Relaxed point defects in InAs2Ga3Sb2 (P21)

Each is one defect in a periodic cell, named by the atoms that it adds and removes. Nearby atoms may have rearranged, and its site needn't be the most stable one. Unless it was free, the lattice is the bulk crystal's, which may come from another functional.

Sb in place of one In atom (As24Ga36In11Sb25, charge +2), loosely relaxed in r2SCAN+rVV10:
96
Lattice="8.4394 -6.9508 7.2941 8.4394 6.9508 7.2941 -8.4499 -6.9508 14.512" pbc="T T T"
Sb 1.066 -0.856 3.204
Ga 3.36 0.161 4.186
As 3.197 2.629 4.252
Ga 3.097 -3.535 6.561
Sb 3.249 -0.896 6.591
In -0.99 -3.35 6.734
In 7.399 -3.347 6.713
As 7.269 -0.725 6.689
In 7.453 3.551 6.751
As 1.182 -4.2 7.902
In 0.984 0.148 7.85
Sb 5.145 -4.346 7.98
Ga 5.32 -0.063 7.998
Sb 5.158 2.578 7.974
Ga 1.21 -3.51 10.253
Ga 9.64 -3.534 10.342
As 5.252 -0.853 10.331
Ga 9.64 3.397 10.268
As 5.244 -7.828 10.36
Ga -3.274 -3.345 10.35
Ga 5.129 -3.333 10.405
Sb 1.048 -0.875 10.448
Ga 5.142 3.584 10.403
Sb 9.487 -0.883 10.47
Sb -1.049 -4.346 11.373
Sb 7.367 -4.331 11.422
Sb 7.388 2.602 11.412
Ga 3.27 -6.818 11.47
As 3.169 -4.334 11.513
Ga 3.28 0.127 11.457
Ga 11.733 0.124 11.473
As 3.169 2.611 11.511
As 11.612 2.616 11.53
Ga -1.212 -6.977 11.563
Ga 7.17 -6.951 11.609
Ga 7.217 -0.047 11.598
Ga 3.116 -3.533 13.837
Sb 3.265 -7.846 13.881
As -1.209 -7.682 13.911
As 7.277 -7.68 13.943
Ga 11.554 -3.528 13.876
Sb 3.29 -0.897 13.875
Sb 11.756 -0.89 13.895
In -0.971 -3.325 13.974
In 7.446 -3.329 14.043
As 7.28 -0.714 13.956
As 15.667 -0.726 13.985
Sb -7.439 -6.839 15.053
In 0.973 -6.817 15.094
In 0.999 0.141 15.081
In 9.453 0.135 15.135
Sb 5.16 -4.375 15.236
Sb -3.258 -4.344 15.22
As 1.179 -4.202 15.16
As 9.621 -4.188 15.195
Sb 5.161 2.577 15.23
Ga -3.068 -6.956 15.314
Ga 5.322 -7.009 15.265
Ga 5.33 -0.057 15.281
Ga 13.739 -0.011 15.37
Ga 1.215 -10.441 17.5
Ga 1.214 -3.529 17.509
Ga 9.651 -3.51 17.55
Ga -3.305 -10.315 17.626
As -3.154 -7.828 17.597
As 5.279 -7.814 17.595
Ga -3.29 -3.331 17.642
As 5.266 -0.871 17.616
Sb 1.054 -7.81 17.706
Ga 5.158 -3.362 17.658
Sb 1.055 -0.888 17.692
Sb 9.484 -0.874 17.742
Sb -1.041 -11.283 18.622
Sb -1.052 -4.346 18.636
As 3.176 -11.276 18.749
Ga 3.3 -6.84 18.711
Sb 7.395 -4.35 18.667
Ga 3.274 0.153 18.663
Ga -1.191 -6.99 18.849
As 3.176 -4.344 18.77
Ga 7.23 -6.985 18.859
Ga 3.158 -10.508 21.071
Ga 3.106 -3.579 21.101
Ga 11.557 -3.531 21.126
Sb 3.346 -0.895 21.126
Sb 3.277 -7.861 21.151
As 7.263 -7.664 21.213
In 7.456 -3.349 21.275
As 1.178 -11.135 22.439
In 0.991 -6.829 22.372
As 1.177 -4.203 22.433
Sb 5.166 -4.374 22.499
As 9.622 -4.193 22.455
Ga 5.337 -7.019 22.551
As 5.279 -7.797 24.895
Ga 7.267 -6.956 26.098

Sb in place of one Ga atom (As24Ga35In12Sb25, charge +2), relaxed in r2SCAN+rVV10:
96
Lattice="8.4394 -6.9508 7.2941 8.4394 6.9508 7.2941 -8.4499 -6.9508 14.512" pbc="T T T"
Sb 1.03 -0.869 3.157
As 3.197 2.581 4.059
Ga 3.294 0.061 4.15
Ga 3.108 -3.539 6.553
Sb 3.279 -0.888 6.591
In -1.019 -3.332 6.714
In 7.445 -3.339 6.723
As 7.268 -0.717 6.675
In 7.511 3.645 6.693
In 0.981 0.053 7.845
As 1.163 -4.17 7.886
Sb 5.164 -4.363 7.964
Ga 5.329 -0.122 8.008
Sb 5.305 2.557 8.08
Ga 9.591 -3.48 10.22
Ga 1.189 -3.51 10.256
As 5.258 -0.868 10.345
Ga 9.648 3.448 10.262
As 5.26 -7.786 10.368
Ga 5.13 -3.354 10.397
Ga -3.305 -3.35 10.365
Sb 1.044 -0.873 10.467
Sb 9.477 -0.858 10.464
Ga 5.119 3.653 10.49
Sb -1.068 -4.344 11.378
Sb 7.387 -4.345 11.393
Ga 11.73 0.144 11.399
Sb 7.389 2.609 11.382
Ga 3.283 -6.798 11.477
As 3.157 -4.322 11.508
Ga 3.284 0.122 11.461
As 3.164 2.609 11.539
As 11.612 2.626 11.514
Ga -1.234 -6.98 11.576
Ga 7.236 -6.978 11.609
Ga 7.219 -0.026 11.588
Ga 3.092 -3.524 13.834
Sb 3.27 -7.839 13.882
As -1.185 -7.669 13.921
As 7.243 -7.664 13.95
Sb 11.56 -3.507 13.862
Sb 3.267 -0.892 13.877
As 7.235 -0.701 13.94
Sb 11.719 -0.69 13.928
In -0.996 -3.333 13.986
In 7.371 -3.307 13.979
As 15.713 -0.707 13.96
In -7.438 -6.815 15.059
In 0.978 -6.811 15.102
In 0.981 0.138 15.099
Ga -3.123 -7.017 15.242
Sb -3.297 -4.384 15.185
Sb 5.136 -4.372 15.236
As 1.164 -4.196 15.164
In 9.341 0.173 15.179
Sb 5.153 2.582 15.237
Ga 5.31 -7.005 15.287
As 9.488 -4.233 15.28
Ga 5.3 -0.05 15.284
Ga 13.846 -0.042 15.353
Ga 1.201 -10.46 17.512
Ga 1.214 -3.505 17.51
Ga -3.292 -10.309 17.612
As -3.166 -7.825 17.565
As 5.258 -7.816 17.605
Ga 9.645 -3.47 17.634
Ga -3.222 -3.316 17.582
As 5.258 -0.86 17.603
Sb 1.046 -7.825 17.707
Ga 5.131 -3.341 17.654
Sb 1.042 -0.872 17.71
Sb 9.487 -0.847 17.766
Sb -1.059 -11.289 18.631
Sb -1.045 -4.365 18.631
Ga 3.282 -6.825 18.712
Sb 7.366 -4.35 18.663
Ga 3.281 0.128 18.714
As 3.16 -11.289 18.765
Ga -1.211 -7.003 18.828
As 3.167 -4.34 18.769
Ga 7.212 -6.99 18.862
Ga 3.103 -10.472 21.08
Sb 3.277 -7.842 21.135
Ga 3.109 -3.532 21.09
Sb 3.278 -0.898 21.132
As 7.257 -7.668 21.213
Ga 11.54 -3.521 21.155
In 7.443 -3.332 21.28
As 1.166 -11.147 22.402
In 0.994 -6.819 22.355
As 1.177 -4.201 22.43
Ga 5.321 -6.999 22.526
Sb 5.154 -4.369 22.484
As 9.602 -4.197 22.457
As 5.273 -7.793 24.859
Ga 7.232 -6.968 26.117

Ga in place of one Sb atom (As24Ga37In12Sb23, charge -2), relaxed in r2SCAN+rVV10:
96
Lattice="8.4394 -6.9508 7.2941 8.4394 6.9508 7.2941 -8.4499 -6.9508 14.512" pbc="T T T"
Sb 1.037 -0.869 3.179
Ga 3.281 0.137 4.183
Ga 3.111 -3.537 6.546
Sb 3.279 -0.898 6.602
In -0.99 -3.359 6.685
As 7.286 -0.696 6.673
In 7.456 -3.316 6.76
In 7.45 3.606 6.76
In 0.989 0.136 7.821
As 1.174 -4.219 7.885
Sb 5.159 -4.369 7.961
Ga 5.336 -0.078 8.006
Sb 5.155 2.569 7.965
In 9.375 0.069 8.121
Ga 1.197 -3.519 10.236
As 5.27 -7.824 10.339
Ga 9.668 -3.295 10.283
As 5.291 -0.857 10.346
Ga 9.637 3.443 10.27
Ga -3.311 -3.353 10.361
Ga 5.159 -3.346 10.393
Sb 1.044 -0.874 10.439
Ga 5.171 3.585 10.395
Ga 9.486 -0.891 10.517
Ga 3.289 -6.831 11.439
Sb -1.064 -4.351 11.377
Sb 7.416 -4.336 11.371
Ga 3.307 0.111 11.435
Ga 11.544 0.069 11.354
Sb 7.389 2.548 11.388
As 3.166 -4.338 11.497
As 11.583 -4.339 11.522
Ga 7.406 -0.147 11.506
As 3.17 2.606 11.5
As 11.6 2.595 11.524
Ga -1.212 -6.997 11.567
Ga 7.22 -6.964 11.599
Ga 3.108 -3.537 13.827
Ga 11.558 -3.519 13.847
Sb 11.729 -0.882 13.85
Sb 3.269 -7.846 13.869
As -1.197 -7.669 13.928
Sb 3.276 -0.893 13.872
As 7.23 -0.703 13.928
As 7.254 -7.683 13.95
In -1.018 -3.342 13.993
In 7.44 -3.32 13.979
As 15.691 -0.72 13.975
In -7.476 -6.795 15.085
In 0.981 -6.821 15.105
In 0.977 0.126 15.093
In 9.43 0.097 15.085
Ga -3.143 -6.991 15.247
Sb -3.311 -4.352 15.21
Sb 5.165 -4.368 15.228
As 1.166 -4.197 15.16
As 9.607 -4.192 15.175
Sb 5.158 2.577 15.231
Ga 5.319 -7.009 15.276
Ga 5.33 -0.068 15.292
Ga 13.739 -0.064 15.298
Ga 1.179 -10.463 17.528
Ga 1.186 -3.512 17.522
Ga 9.644 -3.517 17.533
Ga -3.327 -10.306 17.644
As -3.204 -7.818 17.563
As 5.244 -7.812 17.605
As 5.247 -0.865 17.624
Sb 1.027 -7.817 17.72
Ga 5.127 -3.357 17.659
Ga -3.322 -3.34 17.652
Sb 1.03 -0.867 17.713
Sb 9.484 -0.874 17.72
Sb -1.071 -4.347 18.649
Sb -1.077 -11.298 18.658
Sb 7.379 -4.349 18.67
Ga 3.267 0.128 18.732
As 3.154 -11.281 18.781
Ga -1.252 -6.991 18.84
Ga 3.272 -6.836 18.757
As 3.153 -4.34 18.777
Ga 7.219 -6.996 18.857
Ga 3.065 -10.452 21.109
Ga 3.073 -3.533 21.11
Ga 11.543 -3.541 21.124
Sb 3.249 -0.893 21.149
Sb 3.191 -7.813 21.184
As 7.236 -7.669 21.215
In 7.42 -3.346 21.289
As 1.158 -4.228 22.43
As 1.16 -11.139 22.469
Sb 5.135 -4.379 22.505
As 9.602 -4.198 22.459
Ga 5.285 -7.032 22.551
As 5.222 -7.802 24.89
Ga 7.188 -6.993 26.126

Ga in place of one As atom (As23Ga37In12Sb24, charge -2), relaxed in r2SCAN+rVV10:
96
Lattice="8.4394 -6.9508 7.2941 8.4394 6.9508 7.2941 -8.4499 -6.9508 14.512" pbc="T T T"
Sb 1.067 -0.892 3.181
Ga 3.32 0.198 4.155
Ga 3.151 2.592 4.24
Ga 3.116 -3.544 6.561
Sb 3.283 -0.923 6.562
In -0.985 -3.323 6.713
In 7.425 -3.315 6.695
As 7.247 -0.694 6.663
In 7.406 3.583 6.715
In 1.022 0.148 7.798
As 1.175 -4.207 7.888
Sb 5.166 -4.367 7.963
Ga 5.295 -0.042 7.993
Sb 5.119 2.596 7.966
Ga 1.19 -3.51 10.234
As 5.263 -7.817 10.325
Ga 9.726 -3.565 10.263
As 5.256 -0.866 10.325
Ga 9.633 3.435 10.257
Ga -3.307 -3.353 10.354
Ga 5.132 -3.359 10.4
Sb 1.04 -0.869 10.416
Sb 9.471 -0.895 10.445
Ga 5.165 3.592 10.38
Ga 3.283 -6.831 11.433
Sb -1.062 -4.343 11.357
Sb 7.383 -4.33 11.353
Ga 3.284 0.128 11.434
Sb 7.388 2.595 11.413
As 3.142 -4.341 11.494
Ga 11.725 0.097 11.468
As 11.599 2.595 11.521
Ga -1.215 -6.984 11.559
Ga 7.237 -6.973 11.563
Ga 7.233 -0.041 11.574
Ga 11.502 -3.579 13.788
Ga 3.102 -3.536 13.822
Sb 3.272 -7.842 13.865
As -1.191 -7.663 13.917
As 7.267 -7.653 13.932
Sb 3.27 -0.891 13.862
Sb 11.725 -0.917 13.905
As 7.263 -0.741 13.933
In -1.025 -3.357 13.978
In 7.468 -3.372 13.979
As 15.7 -0.734 13.965
In -7.479 -6.799 15.096
In 0.984 -6.81 15.093
In 0.98 0.129 15.095
In 9.442 0.124 15.1
Sb -3.289 -4.353 15.245
Sb 5.163 -4.365 15.216
As 1.168 -4.186 15.155
As 9.611 -4.184 15.235
Sb 5.163 2.582 15.222
Ga -3.121 -6.989 15.266
Ga 5.328 -7.004 15.261
Ga 5.33 -0.062 15.258
Ga 13.758 -0.049 15.286
Ga 1.199 -10.455 17.511
Ga 1.203 -3.532 17.527
Ga -3.31 -10.327 17.614
As -3.189 -7.863 17.568
As 5.258 -7.812 17.593
Ga 9.617 -3.525 17.568
Ga 5.147 -3.353 17.646
As 5.259 -0.861 17.592
Sb 1.039 -7.814 17.706
Ga -3.395 -3.331 17.715
Sb 1.045 -0.882 17.705
Sb 9.474 -0.878 17.724
Sb -1.064 -11.301 18.61
Sb -1.065 -4.332 18.597
Ga 3.282 -6.826 18.722
Sb 7.369 -4.349 18.695
Ga 3.279 0.127 18.714
As 3.162 -11.284 18.767
Ga -1.244 -6.971 18.812
As 3.182 -4.333 18.766
As 11.612 -4.33 18.795
Ga 7.226 -6.992 18.855
Ga 3.102 -10.506 21.111
Sb 3.263 -7.854 21.142
Ga 3.081 -3.507 21.087
Ga 11.547 -3.536 21.119
Sb 3.259 -0.866 21.148
As 7.251 -7.68 21.206
In 7.42 -3.331 21.3
As 1.117 -11.126 22.383
In 0.97 -6.809 22.369
As 1.147 -4.192 22.408
As 9.607 -4.196 22.45
Ga 5.315 -6.995 22.536
Sb 5.122 -4.368 22.482
As 5.281 -7.793 24.849
Ga 7.218 -6.979 26.124
